Relaxed structures from a DFT study of a Si dangling bond (backed by two Si and one O) near the interface of HfO2 on Si(001)

They can include metastable forms and reference structures, such as a clean host or a free molecule. Learned potentials proposed many of the starting structures, and made any amorphous part.

A periodic cell (H3Hf39O90Si104, net moment 1 μB), relaxed in HSE06:
236
Lattice="10.8885 0 0 0 10.8885 0 -0.3885 -0.5417 31.6355" pbc="T T T"
O 1.323 9.366 0.239
O 1.178 4.132 0.3
Si 7.635 8.393 0.398
Si 0.15 10.498 0.419
Si 5.37 10.72 0.442
Si 2.403 3.075 0.557
Si 5.831 4.974 0.738
Si 10.864 5.182 0.659
Si 2.395 8.222 0.705
Si 7.443 3.184 0.771
Si 1.231 1.324 1.695
Si 9.318 9.489 1.706
Si 6.532 1.34 1.867
Si 9.301 4.033 1.944
Si 3.974 4.109 1.936
Si 6.692 6.801 1.903
Si 3.936 9.511 1.885
Si 1.133 6.739 1.972
Si 8.01 -0.015 3.126
Si 2.548 0.021 3.181
Si 10.724 2.61 3.159
Si 5.279 8.127 3.233
Si 10.622 8.156 3.201
Si 5.21 2.662 3.293
Si 2.586 5.446 3.276
Si 8.046 5.479 3.303
Si 1.189 4.022 4.536
Si 1.155 9.522 4.518
Si 6.66 9.518 4.534
Si 3.868 1.321 4.636
Si 9.353 1.307 4.55
Si 6.624 4.067 4.576
Si 3.908 6.809 4.626
Si 9.378 6.811 4.66
Si 5.285 -0.039 5.921
Si 10.698 -0.038 5.923
Si 7.999 2.692 5.907
Si 10.754 5.404 5.929
Si 2.513 8.171 5.92
Si 7.981 8.172 5.949
Si 2.52 2.7 5.958
Si 5.264 5.418 5.952
Si 1.158 1.332 7.288
Si 6.636 1.333 7.287
Si 3.897 4.058 7.314
Si 9.363 4.054 7.264
Si 1.199 6.776 7.306
Si 6.627 6.797 7.289
Si 3.904 9.502 7.272
Si 9.348 9.507 7.315
Si 2.545 -0.022 8.614
Si 10.704 2.702 8.642
Si 8.008 5.429 8.608
Si 5.247 8.136 8.639
Si 7.984 -0.023 8.671
Si 5.271 2.688 8.654
Si 2.551 5.422 8.684
Si 10.705 8.13 8.658
Si 3.881 1.322 10
Si 9.356 1.353 10.008
Si 1.172 4.045 10.026
Si 6.653 4.083 9.968
Si 3.929 6.779 10.033
Si 9.348 6.755 10.015
Si 1.206 9.503 9.981
Si 6.594 9.492 10.012
Si -0.138 -0.008 11.328
Si 8.011 2.752 11.336
Si 7.936 8.088 11.347
Si 5.219 -0.037 11.37
Si 2.534 2.674 11.381
Si 5.299 5.397 11.367
Si 10.714 5.409 11.395
Si 2.555 8.153 11.357
Si 6.575 1.427 12.613
Si 9.345 9.492 12.571
Si 3.928 4.03 12.708
Si 1.234 6.77 12.712
Si 1.187 1.323 12.781
Si 9.358 4.059 12.783
Si 6.618 6.729 12.793
Si 3.874 9.485 12.778
Si 7.979 0.042 13.792
Si 10.679 8.146 13.941
Si 5.262 2.695 14.114
Si 2.637 5.41 14.075
Si 5.211 8.081 14.126
Si 2.534 -0.032 14.179
Si -0.133 2.724 14.154
Si 7.989 5.371 14.19
Si 6.673 9.592 15.137
Si 9.235 1.314 15.283
Si 9.461 6.768 15.396
Si 1.109 9.414 15.411
Si 3.956 1.303 15.543
Si 1.305 4.091 15.497
Si 6.584 4.024 15.584
Si 3.914 6.715 15.613
Si 8.107 8.347 16.419
Si 10.318 10.596 16.547
Si 1.976 7.609 16.63
Si 5.543 -0.014 16.732
Si 0.327 5.861 16.699
Si 7.672 2.291 16.753
Si 2.905 2.961 16.87
Si 5.134 5.202 17.087
O 9.17 9.486 17.188
O 6.627 1.11 17.293
O 6.974 7.665 17.32
O 4.022 4.017 17.539
H 8.369 2.829 17.946
O 10.586 0.415 18.01
H 2.176 8.038 18.031
O 4.995 9.906 17.954
O -0.034 5.412 18.206
O 2.337 2.313 18.255
O 5.723 5.756 18.511
Hf 5.974 8 19.028
Hf 9.225 10.229 19.302
Hf 0.996 1.397 19.449
O 7.72 8.973 19.408
O 1.677 10.301 19.537
O 3.909 7.9 19.574
Hf 3.682 10.008 19.706
O 10.574 2.836 19.781
O 8.082 0.89 19.889
O 4.331 1.07 19.945
O 8.581 6.143 19.858
Hf 10.117 4.854 19.959
O 5.972 3.014 20.052
Hf 3.942 3.175 20.223
O 10.109 8.751 20.308
O 2.487 4.57 20.491
Hf 6.832 4.954 20.455
O 5.493 9.734 20.619
O 8.509 3.773 20.651
O 6.519 7.118 20.73
O 10.489 0.38 20.768
Hf 6.246 0.9 20.783
O 2.09 1.985 21.055
O 4.818 5.063 21.058
Hf 3.341 6.625 21.138
Hf 8.379 7.848 21.169
Hf 9.213 2.008 21.376
O 0.343 5.28 21.54
Hf 0.856 9.584 21.473
O 1.521 7.651 21.578
O 2.945 10.078 21.629
O 7.623 9.891 21.891
O 7.32 1.931 22.196
O 4.038 2.892 22.247
Hf 1.661 3.818 22.284
O 4.426 7.678 22.325
O 9.143 6.362 22.425
O 6.903 4.943 22.502
O 5.241 0.474 22.648
O -0.221 2.825 22.555
Hf 3.192 0.87 22.743
Hf 5.703 9.119 22.758
O 3.039 5.45 22.934
O 10.195 8.745 22.854
Hf 0.163 6.774 22.999
Hf 5.016 4.542 23.227
O 7.419 7.965 23.243
O 1.088 -0.233 23.257
O 9.242 0.764 23.397
O 2.038 2.265 23.674
Hf 8.624 9.759 23.716
Hf 7.845 6.014 24.024
Hf 0.214 1.486 24.087
Hf 6.776 1.492 24.105
O 0.872 5.054 24.062
O 1.638 7.74 24.35
O 5.956 3.242 24.411
O 6.683 10.36 24.425
O 3.313 -0.249 24.496
O 5.747 5.995 24.521
O 9.942 6.656 24.844
O 4.984 8.593 24.762
Hf 2.618 6.006 24.952
O 3.672 4.262 25.087
O 8.557 4.423 25.228
Hf 1.669 9.588 25.268
O 0.259 2.864 25.545
O 5.139 1.33 25.612
O 8.871 9.615 25.707
O 0.74 0.41 25.791
O 7.993 1.518 25.769
Hf 10.528 4.809 25.774
O 7.666 7.05 25.845
Hf 4.792 10.271 25.903
Hf 5.692 7.257 26.106
Hf 4.401 3.009 26.39
O 3.671 6.838 26.491
O 1.424 5.67 26.553
Hf 9.427 7.776 26.572
O 0.36 8.722 26.738
O 3.064 9.496 26.79
Hf 7.823 3.287 26.868
O 5.96 4.175 26.911
O 6.237 9.19 27.056
Hf 8.035 -0.136 27.319
O 2.537 2.697 27.345
Hf 0.506 1.83 27.361
O 9.801 3.393 27.365
O 9.914 5.997 27.516
O 9.845 0.499 27.867
O 4.52 0.307 27.954
O 7.131 1.694 28.037
Hf 2.359 6.665 28.126
O 6.131 6.727 28.123
O 8.923 8.907 28.214
O 1.454 0.218 28.553
O 7.844 4.322 28.747
O 3.699 5.281 28.679
Hf -0.05 9.726 28.694
O 4.755 2.941 28.782
Hf 3.14 9.93 28.812
Hf 5.873 4.879 28.895
Hf 10.121 4.631 29.027
O 1.66 8.458 29.011
O 0.56 2.983 29.086
O 6.955 -0.454 29.189
Hf 2.533 3.616 29.164
O 1.232 5.367 29.194
Hf 6.368 8.476 29.183
Hf 5.662 1.157 29.282
O 4.388 8.439 29.251
O 7.486 7.372 30.51
O 10.238 10.236 30.527
O 4.453 -0.024 30.66
O 2.775 2.439 30.762
O 5.381 4.846 30.813
H 7.272 2.3 30.93
O 9.785 5.11 30.919
O 6.094 9.031 31.604

A periodic cell (H3Hf39O90Si104, charge -1), relaxed in HSE06:
236
Lattice="10.8885 0 0 0 10.8885 0 -0.3885 -0.5417 31.6355" pbc="T T T"
O 1.314 9.326 0.148
O 1.178 4.119 0.304
Si 2.468 8.088 0.334
Si 7.602 8.362 0.39
Si 0.173 10.45 0.401
Si 5.28 10.641 0.453
Si 2.396 3.056 0.563
Si 0.014 5.214 0.689
Si 7.431 3.156 0.774
Si 5.82 4.948 0.753
Si 1.227 1.288 1.69
Si 9.31 9.463 1.68
Si 6.494 1.298 1.831
Si 3.809 9.388 1.825
Si 9.305 4.029 1.921
Si 3.958 4.094 1.946
Si 1.215 6.816 1.907
Si 6.673 6.779 1.912
Si 7.989 -0.042 3.096
Si 10.715 2.591 3.138
Si 2.548 -0.026 3.159
Si 5.239 8.122 3.204
Si 10.628 8.122 3.165
Si 5.199 2.63 3.28
Si 2.559 5.452 3.252
Si 8.041 5.454 3.295
Si 9.335 1.287 4.523
Si 1.182 4.01 4.513
Si 1.132 9.505 4.498
Si 6.639 9.493 4.508
Si 3.849 1.288 4.617
Si 6.612 4.042 4.562
Si 3.897 6.789 4.611
Si 9.377 6.798 4.637
Si 5.274 -0.06 5.905
Si 10.68 -0.056 5.905
Si 2.509 2.682 5.936
Si 7.989 2.671 5.893
Si 5.251 5.399 5.938
Si 10.744 5.386 5.911
Si 2.498 8.154 5.9
Si 7.969 8.152 5.925
Si 9.353 4.037 7.249
Si 1.144 1.317 7.269
Si 6.623 1.313 7.273
Si 3.883 4.039 7.299
Si 1.188 6.76 7.291
Si 6.617 6.78 7.273
Si 3.89 9.484 7.256
Si 9.331 9.489 7.298
Si 2.532 -0.037 8.599
Si 5.259 2.671 8.641
Si 10.694 2.687 8.629
Si 7.997 5.413 8.595
Si 5.235 8.12 8.626
Si 10.693 8.115 8.644
Si 7.972 -0.04 8.66
Si 2.54 5.406 8.672
Si 3.868 1.307 9.989
Si 9.345 1.339 9.998
Si 1.16 4.031 10.017
Si 6.641 4.069 9.957
Si 9.336 6.742 10.004
Si 3.917 6.764 10.023
Si 1.194 9.489 9.969
Si 6.58 9.477 10.002
Si 10.739 -0.021 11.321
Si 8 2.739 11.328
Si 2.544 8.141 11.348
Si 7.926 8.075 11.339
Si 5.208 -0.049 11.363
Si 2.524 2.661 11.373
Si 5.288 5.385 11.36
Si 10.702 5.398 11.387
Si 6.565 1.416 12.608
Si 9.334 9.48 12.567
Si 3.917 4.019 12.702
Si 1.221 6.761 12.706
Si 1.176 1.311 12.775
Si 9.346 4.048 12.778
Si 6.607 6.718 12.788
Si 3.863 9.474 12.773
Si 7.969 0.031 13.792
Si 10.669 8.137 13.942
Si -0.143 2.715 14.149
Si 5.254 2.686 14.11
Si 2.625 5.402 14.069
Si 5.202 8.073 14.123
Si 2.523 -0.042 14.176
Si 7.979 5.364 14.188
Si 6.663 9.583 15.14
Si 9.227 1.304 15.283
Si 9.45 6.761 15.4
Si 1.097 9.407 15.415
Si 3.947 1.296 15.54
Si 1.292 4.086 15.493
Si 6.572 4.019 15.584
Si 3.903 6.705 15.609
Si 8.098 8.342 16.428
Si 1.967 7.6 16.631
Si 10.309 10.591 16.559
Si 5.534 -0.018 16.735
Si 7.665 2.286 16.75
Si 0.316 5.853 16.706
Si 2.892 2.955 16.863
Si 5.121 5.198 17.091
O 9.16 9.482 17.197
O 6.62 1.107 17.291
O 6.966 7.664 17.331
O 4.008 4.01 17.534
H 8.363 2.825 17.942
O 10.575 0.409 18.021
H 2.179 8.025 18.032
O 4.988 9.908 17.96
O 2.307 2.304 18.236
O -0.043 5.409 18.215
O 5.703 5.757 18.515
Hf 5.968 8.002 19.041
Hf 9.216 10.233 19.32
O 7.715 8.974 19.417
Hf 0.992 1.405 19.461
O 1.675 10.31 19.548
O 3.906 7.912 19.59
Hf 3.682 10.021 19.722
O 10.564 2.841 19.786
O 8.076 0.898 19.903
O 4.331 1.085 19.949
O 8.581 6.143 19.878
Hf 10.117 4.858 19.98
O 5.973 3.023 20.078
Hf 3.942 3.191 20.257
O 10.101 8.759 20.332
O 2.489 4.589 20.506
Hf 6.835 4.958 20.487
O 5.495 9.748 20.63
O 8.512 3.78 20.68
O 6.517 7.118 20.738
O 10.485 0.387 20.779
Hf 6.242 0.912 20.803
O 2.089 2.004 21.059
O 4.819 5.075 21.082
Hf 3.341 6.641 21.165
Hf 8.371 7.855 21.191
Hf 9.213 2.01 21.4
Hf 0.855 9.598 21.492
O 0.345 5.295 21.558
O 1.523 7.665 21.592
O 2.946 10.088 21.639
O 7.633 9.894 21.9
O 7.321 1.933 22.222
O 4.028 2.912 22.268
Hf 1.667 3.841 22.311
O 4.434 7.692 22.343
O 9.148 6.38 22.447
O 6.906 4.95 22.528
O -0.219 2.843 22.562
O 5.231 0.488 22.656
Hf 3.182 0.877 22.765
Hf 5.705 9.139 22.785
O 10.212 8.765 22.885
O 3.036 5.473 22.959
Hf 0.172 6.788 23.026
O 1.096 -0.194 23.254
Hf 5.008 4.569 23.257
O 7.421 7.975 23.255
O 9.253 0.773 23.409
O 2.039 2.288 23.689
Hf 8.627 9.771 23.736
Hf 0.213 1.514 24.107
Hf 6.77 1.503 24.138
O 0.876 5.073 24.089
Hf 7.859 6.021 24.056
O 5.917 3.241 24.425
O 1.647 7.758 24.361
O 6.686 10.372 24.418
O 3.315 -0.231 24.505
O 5.762 6.007 24.545
O 4.987 8.608 24.781
O 9.948 6.671 24.866
Hf 2.618 6.037 25.011
O 3.677 4.296 25.118
O 8.566 4.437 25.265
Hf 1.653 9.604 25.29
O 0.266 2.893 25.558
O 5.148 1.329 25.654
O 8.839 9.628 25.726
O 0.74 0.441 25.796
O 7.99 1.532 25.786
Hf 10.549 4.84 25.815
O 7.676 7.072 25.857
Hf 4.763 10.276 25.939
Hf 5.703 7.273 26.131
Hf 4.42 3.027 26.409
O 3.691 6.868 26.529
O 1.44 5.721 26.601
Hf 9.436 7.793 26.601
O 0.331 8.775 26.709
O 3.032 9.535 26.8
Hf 7.854 3.284 26.913
O 5.994 4.167 26.93
O 6.217 9.187 27.08
Hf 8.029 -0.146 27.354
Hf 0.515 1.852 27.378
O 2.553 2.708 27.355
O 9.833 3.419 27.391
O 9.914 6.02 27.547
O 9.836 0.531 27.869
O 4.517 0.287 27.988
O 7.131 1.675 28.07
O 6.154 6.718 28.135
Hf 2.463 6.713 28.241
O 8.934 8.934 28.231
O 1.45 0.252 28.563
O 3.755 5.249 28.682
Hf -0.067 9.762 28.724
O 4.777 2.92 28.791
O 7.868 4.305 28.778
Hf 5.904 4.867 28.922
Hf 3.108 9.953 28.859
O 1.605 8.509 28.984
O 0.582 2.988 29.109
Hf 10.174 4.654 29.061
O 4.271 8.328 29.13
O 6.929 -0.487 29.217
Hf 2.558 3.616 29.183
O 1.274 5.365 29.191
Hf 6.277 8.458 29.215
Hf 5.663 1.139 29.319
O 7.438 7.345 30.493
O 10.21 10.288 30.537
O 4.386 -0.128 30.626
O 2.787 2.419 30.772
O 5.393 4.819 30.826
H 7.239 2.29 30.921
O 9.82 5.134 30.937
O 6.02 8.967 31.572

A periodic cell (H7Hf78O180Si208, charge +1), relaxed in HSE06:
473
Lattice="10.8885 10.8885 0 -10.8885 10.8885 0 -0.3885 -0.5417 31.6355" pbc="T T T"
O -4.37 9.603 0.006
O 6.563 9.633 0.053
O 1.374 20.26 0.176
O 1.201 4.15 0.315
O 1.338 9.398 0.317
O 1.202 15.047 0.314
Si -3.243 8.404 0.401
Si 7.683 8.418 0.418
Si 0.124 10.544 0.431
Si 0.192 21.372 0.403
Si -5.476 10.755 0.474
Si 5.505 10.821 0.495
Si 2.415 3.069 0.564
Si -0.04 5.152 0.636
Si 2.418 13.979 0.558
Si -5.031 15.867 0.737
Si 5.86 15.858 0.736
Si -0.009 16.093 0.662
Si 2.428 19.128 0.708
Si -3.416 14.083 0.779
Si 7.481 14.083 0.788
Si 2.28 8.424 1.151
Si 1.252 1.315 1.694
Si -1.566 9.501 1.718
Si 9.378 9.485 1.723
Si 1.236 12.24 1.698
Si 4.001 4.098 1.932
Si -4.18 6.807 1.9
Si 6.728 6.807 1.899
Si -6.929 9.526 1.893
Si 4.069 9.596 1.944
Si -4.32 12.249 1.899
Si 4 14.994 1.937
Si -1.563 4.033 1.976
Si 1.117 6.671 2.023
Si 6.619 12.267 1.962
Si -1.564 14.94 1.952
Si 1.166 17.65 1.973
Si -0.129 2.604 3.174
Si -5.587 8.137 3.242
Si -0.254 8.188 3.228
Si -8.316 10.913 3.196
Si -2.855 10.887 3.159
Si 2.545 10.94 3.207
Si 8.081 10.867 3.168
Si -0.148 13.519 3.181
Si -0.224 19.047 3.227
Si 2.634 5.424 3.308
Si -2.827 5.493 3.312
Si 5.334 8.117 3.272
Si -5.651 13.562 3.318
Si 5.238 13.577 3.327
Si 2.612 16.34 3.278
Si -2.821 16.377 3.318
Si -4.207 9.521 4.547
Si 1.176 9.536 4.549
Si 1.218 14.922 4.545
Si 1.185 20.421 4.539
Si 1.216 4.013 4.557
Si 6.708 9.522 4.561
Si -6.998 12.213 4.648
Si -1.51 12.207 4.57
Si 9.399 12.2 4.585
Si -4.241 14.969 4.593
Si 6.65 14.976 4.605
Si 3.932 17.704 4.633
Si -1.49 6.809 4.678
Si 3.936 6.815 4.651
Si 3.901 12.222 4.661
Si -1.482 17.704 4.673
Si -2.863 2.698 5.924
Si -0.107 5.402 5.944
Si -8.349 8.175 5.936
Si 2.538 8.176 5.941
Si 5.315 10.848 5.938
Si -5.582 10.852 5.936
Si -2.87 13.589 5.926
Si -0.11 16.295 5.944
Si 2.547 2.698 5.981
Si -5.603 5.433 5.973
Si 5.292 5.422 5.978
Si -2.884 8.184 5.965
Si 8.015 8.171 5.976
Si -0.173 10.866 5.951
Si 10.735 10.854 5.957
Si 2.535 13.597 5.975
Si 1.186 1.336 7.314
Si -1.502 4.058 7.281
Si 3.919 4.063 7.33
Si -4.237 6.805 7.305
Si 1.218 6.78 7.319
Si 6.652 6.802 7.309
Si -6.96 9.505 7.286
Si -1.521 9.513 7.332
Si 3.93 9.508 7.288
Si 9.375 9.512 7.336
Si -4.233 12.226 7.298
Si 1.181 12.229 7.308
Si 6.66 12.228 7.3
Si -1.502 14.947 7.278
Si 3.921 14.953 7.325
Si 1.222 17.669 7.316
Si -2.86 5.433 8.623
Si -8.318 10.866 8.636
Si 2.566 10.87 8.631
Si -2.858 16.319 8.626
Si -0.163 2.706 8.661
Si 2.571 5.425 8.699
Si -5.618 8.143 8.656
Si -0.164 8.134 8.672
Si 5.269 8.139 8.658
Si -2.888 10.871 8.686
Si 8.004 10.869 8.686
Si -5.598 13.578 8.669
Si -0.167 13.596 8.661
Si 5.29 13.58 8.666
Si 2.57 16.313 8.696
Si -0.16 19.02 8.675
Si -1.517 1.358 10.021
Si -4.218 4.087 9.977
Si 1.191 4.05 10.039
Si -6.942 6.781 10.043
Si -1.522 6.76 10.027
Si 3.945 6.782 10.046
Si -9.663 9.504 9.994
Si -4.276 9.498 10.026
Si 1.224 9.506 9.992
Si 6.612 9.498 10.024
Si -6.987 12.214 10.014
Si -1.517 12.246 10.021
Si 3.9 12.216 10.011
Si 1.191 14.938 10.038
Si -4.218 14.974 9.979
Si -1.521 17.648 10.027
Si -0.124 -0.007 11.339
Si -2.865 2.754 11.348
Si -0.125 10.882 11.338
Si -2.865 13.642 11.35
Si 2.551 2.677 11.394
Si -5.575 5.397 11.379
Si -0.159 5.413 11.408
Si 5.314 5.397 11.38
Si -2.935 8.092 11.359
Si 7.954 8.091 11.358
Si -8.318 8.152 11.37
Si 2.569 8.154 11.37
Si -5.653 10.855 11.385
Si 5.234 10.855 11.382
Si 2.55 13.565 11.393
Si -0.159 16.3 11.408
Si -1.528 9.494 12.581
Si 9.36 9.493 12.581
Si -4.301 12.319 12.623
Si 6.586 12.319 12.621
Si 3.944 4.03 12.716
Si 1.249 6.77 12.722
Si 3.943 14.918 12.715
Si 1.249 17.657 12.721
Si 1.199 1.324 12.787
Si -1.518 4.062 12.79
Si -4.256 6.731 12.8
Si 6.632 6.731 12.8
Si -7 9.488 12.787
Si 3.887 9.489 12.786
Si 1.199 12.213 12.787
Si -1.518 14.95 12.791
Si -2.899 10.931 13.8
Si 7.988 10.93 13.798
Si -0.195 8.148 13.948
Si -0.195 19.035 13.947
Si 2.649 5.406 14.086
Si -5.665 8.083 14.133
Si 5.223 8.082 14.132
Si -5.615 13.583 14.125
Si 5.273 13.583 14.124
Si 2.649 16.294 14.086
Si -0.125 2.724 14.16
Si -2.889 5.371 14.198
Si -8.344 10.858 14.186
Si 2.544 10.859 14.186
Si -0.125 13.612 14.161
Si -2.889 16.259 14.198
Si -4.212 9.595 15.14
Si 6.676 9.595 15.14
Si -1.648 1.319 15.285
Si -1.647 12.208 15.287
Si -1.421 6.771 15.395
Si -9.769 9.418 15.414
Si 1.12 9.418 15.415
Si -1.421 17.659 15.396
Si 1.308 4.091 15.502
Si -6.926 12.193 15.547
Si 3.962 12.194 15.548
Si 1.307 14.98 15.503
Si -4.294 4.025 15.588
Si -6.964 6.717 15.617
Si 3.925 6.717 15.618
Si -4.294 14.913 15.589
Si -2.781 8.346 16.421
Si 8.107 8.345 16.42
Si -0.567 10.596 16.545
Si 10.321 10.595 16.544
Si 1.985 7.612 16.632
Si 1.985 18.501 16.632
Si 0.332 5.865 16.697
Si -5.34 10.875 16.736
Si 5.547 10.875 16.736
Si 0.331 16.753 16.7
Si -3.21 13.178 16.762
Si 7.678 13.178 16.761
Si 2.909 2.962 16.876
Si 2.908 13.851 16.877
Si 5.14 5.198 17.091
Si 5.139 16.087 17.089
O -1.716 9.487 17.186
O 9.172 9.486 17.186
O -3.91 7.658 17.32
O 6.978 7.659 17.321
O -4.255 11.997 17.299
O 6.632 11.998 17.299
O 4.028 4.015 17.548
O 4.027 14.904 17.548
O -0.303 0.414 18.006
H -2.512 2.827 17.952
H 2.182 8.04 18.034
O -5.893 9.903 17.953
O 4.994 9.904 17.953
O -0.303 11.305 18.007
H -2.514 13.716 17.955
H 2.185 18.93 18.033
O -0.034 5.415 18.202
O -0.034 16.303 18.205
O 2.345 2.315 18.265
O 2.346 13.206 18.268
O -5.162 5.754 18.513
O 5.727 5.754 18.515
Hf -4.92 7.998 19.022
Hf 5.97 7.997 19.025
Hf -1.669 10.227 19.291
Hf 9.221 10.224 19.291
Hf 0.989 1.392 19.442
O -3.178 8.976 19.403
O 7.713 8.973 19.406
Hf 0.989 12.281 19.444
O -9.222 10.294 19.529
O 1.666 10.294 19.528
O -6.988 7.891 19.567
O 3.901 7.89 19.564
Hf -7.218 9.998 19.698
Hf 3.669 9.996 19.697
O -0.321 2.832 19.773
O -2.319 6.144 19.845
O -0.32 13.721 19.776
Hf -0.786 4.852 19.944
O -2.813 11.775 19.88
O 8.075 11.77 19.877
O -6.567 11.947 19.942
O 4.317 11.947 19.945
Hf -0.782 15.74 19.95
O -2.316 17.031 19.851
O -4.927 13.895 20.038
O 5.957 13.896 20.035
Hf -6.955 14.054 20.205
Hf 3.929 14.056 20.204
O -0.787 8.745 20.291
O -0.786 19.632 20.296
Hf -4.071 4.952 20.436
Hf -4.067 15.839 20.443
O 2.476 4.558 20.479
O 2.471 15.447 20.484
O -2.395 3.769 20.628
O -5.41 9.724 20.613
O 5.478 9.723 20.611
O -2.391 14.658 20.637
O -4.379 7.12 20.728
O 6.511 7.119 20.732
O -0.408 0.375 20.762
O -0.407 11.263 20.764
Hf -4.65 11.777 20.773
Hf 6.236 11.778 20.768
O 4.806 5.054 21.046
O -8.808 12.863 21.049
O 4.802 15.944 21.044
Hf 3.326 6.609 21.121
O 2.079 12.862 21.053
Hf 3.326 17.502 21.127
Hf -2.516 7.843 21.156
Hf -2.513 18.73 21.161
Hf -1.688 2.006 21.357
Hf -1.687 12.894 21.364
O 0.329 5.271 21.524
Hf -10.045 9.573 21.461
Hf 0.842 9.573 21.459
O 0.329 16.16 21.534
O 1.505 7.641 21.565
O -7.957 10.072 21.622
O 2.929 10.073 21.622
O 1.505 18.53 21.572
O -3.285 9.893 21.886
O 7.599 9.89 21.891
O -3.581 12.818 22.18
O 7.307 12.819 22.172
O -6.855 13.767 22.235
O 4.032 13.77 22.236
Hf 1.645 3.804 22.266
O -6.481 7.667 22.315
O 4.405 7.665 22.311
Hf 1.646 14.696 22.274
O -1.765 6.35 22.409
O -1.765 17.239 22.419
O -0.236 2.814 22.544
O -4.002 4.943 22.483
O -0.233 13.703 22.55
O -4 15.828 22.49
O -5.653 11.356 22.641
O 5.235 11.357 22.637
Hf -5.201 9.106 22.742
Hf 5.686 9.1 22.739
Hf -7.7 11.756 22.726
Hf 3.191 11.76 22.721
O -0.721 8.731 22.831
O -0.723 19.621 22.837
O 3.027 5.433 22.92
O 3.026 16.324 22.924
Hf 0.143 6.761 22.981
Hf 0.144 17.651 22.991
O -3.484 7.962 23.236
O 7.403 7.96 23.243
Hf -5.882 15.413 23.214
Hf 5.006 15.417 23.213
O -9.827 10.626 23.259
O 1.059 10.621 23.265
O -1.667 11.648 23.392
O 9.216 11.646 23.389
O 2.022 2.249 23.658
Hf 8.604 9.75 23.705
Hf -2.282 9.752 23.703
O 2.025 13.136 23.664
O 0.852 5.039 24.04
Hf -3.068 6.009 24.005
Hf -3.068 16.895 24.015
Hf 0.198 1.47 24.07
Hf -4.122 12.377 24.087
Hf 0.199 12.361 24.077
Hf 6.766 12.379 24.078
O 0.853 15.93 24.052
O 1.618 7.719 24.335
O 1.62 18.611 24.34
O -4.225 10.356 24.429
O 6.65 10.357 24.435
O -4.916 14.134 24.402
O 5.983 14.138 24.392
O -5.169 5.991 24.507
O 5.718 5.987 24.509
O -7.591 10.631 24.479
O 3.299 10.628 24.474
O -5.922 8.581 24.748
O 4.964 8.573 24.743
O -0.967 6.647 24.826
O -0.97 17.535 24.835
Hf 2.602 5.98 24.924
Hf 2.603 16.875 24.934
O 3.654 4.235 25.073
O 3.657 15.128 25.078
O -2.354 4.415 25.198
Hf -9.238 9.578 25.24
Hf 1.651 9.581 25.219
O -2.353 15.304 25.212
O 0.236 2.847 25.526
O 0.231 13.737 25.535
O -5.771 12.224 25.588
O 5.113 12.231 25.581
Hf -0.391 4.787 25.744
O -2.028 9.605 25.694
O 8.847 9.604 25.695
O -3.248 7.031 25.841
O -10.163 11.287 25.781
O 0.729 11.284 25.786
O -2.911 12.399 25.761
O 7.976 12.4 25.752
Hf -0.388 15.683 25.76
Hf -6.098 10.27 25.872
Hf 4.808 10.27 25.855
O -3.253 17.917 25.852
Hf -5.224 7.248 26.096
Hf 5.659 7.243 26.099
Hf -6.518 13.883 26.393
Hf 4.365 13.883 26.398
O 1.395 5.62 26.52
O -7.243 6.817 26.486
O 3.637 6.806 26.483
Hf -1.486 7.763 26.549
O 1.401 16.529 26.532
Hf -1.486 18.654 26.559
O 0.348 8.703 26.727
O 3.068 9.452 26.74
O 0.336 19.602 26.719
Hf -3.104 3.289 26.832
O -7.829 9.476 26.76
Hf -3.103 14.179 26.848
O -4.965 4.181 26.895
O -4.968 15.071 26.902
O -4.665 9.189 27.041
O 6.209 9.181 27.042
Hf 0.48 1.819 27.343
O 2.504 2.688 27.34
O -1.122 3.378 27.339
Hf -2.877 10.759 27.295
Hf 8.02 10.764 27.295
Hf 0.475 12.71 27.349
O 2.497 13.576 27.34
O -1.122 14.268 27.354
O -0.99 5.983 27.496
O -0.994 16.873 27.506
O -1.06 0.484 27.856
O -6.391 11.203 27.934
O 4.493 11.202 27.929
O -1.061 11.367 27.862
O -3.775 12.592 28.022
O 7.125 12.6 28.016
Hf 2.276 6.614 28.08
O -4.798 6.734 28.124
O 6.063 6.741 28.135
Hf 2.304 17.522 28.099
O -1.985 8.887 28.202
O 8.898 8.893 28.206
O -9.455 11.095 28.54
O 1.436 11.081 28.535
O -3.068 4.334 28.722
O 3.644 5.282 28.696
Hf -0.073 9.7 28.66
Hf -7.773 9.911 28.747
Hf 3.108 9.894 28.697
O -3.079 15.224 28.732
O 3.66 16.17 28.694
Hf -0.073 20.601 28.681
O -6.165 13.834 28.772
O 4.721 13.835 28.753
Hf -5.05 4.881 28.877
Hf -5.056 15.769 28.885
Hf -0.826 4.609 29
O -9.238 8.438 28.966
O 1.659 8.414 28.986
Hf -0.812 15.504 29.018
O 0.516 2.965 29.077
O 0.52 13.85 29.085
Hf 2.491 3.6 29.16
O 1.179 5.343 29.192
Hf -4.505 8.488 29.169
Hf 6.394 8.494 29.169
O -3.934 10.446 29.165
O 6.957 10.452 29.153
Hf 2.493 14.495 29.158
O 1.188 16.232 29.177
O -6.47 8.518 29.305
Hf -5.25 12.045 29.267
Hf 5.643 12.052 29.253
O 4.44 8.582 29.376
O -3.393 7.391 30.513
O 7.495 7.406 30.523
O -0.628 10.193 30.521
O 10.235 10.223 30.523
O -6.361 10.949 30.719
O -5.488 4.825 30.808
O 4.616 11.043 30.782
O -8.129 13.323 30.758
O 2.76 13.328 30.754
O -5.512 15.739 30.814
O -1.125 5.088 30.914
H -3.588 13.193 30.943
O -1.106 15.99 30.921
H 7.317 13.167 30.963
H 2.689 17.905 31.192
